Relaxed crystal structures

BaNiGe (Pnma), relaxed in LDA:
{"group": "Pnma", "cell": {"a": 5.784, "b": 4.114, "c": 11.707}, "sites": [["Ba", "4c", 0.1148, 0.25, 0.1474], ["Ni", "4c", 0.0926, 0.25, 0.4577], ["Ge", "4c", 0.3727, 0.25, 0.8764]]}
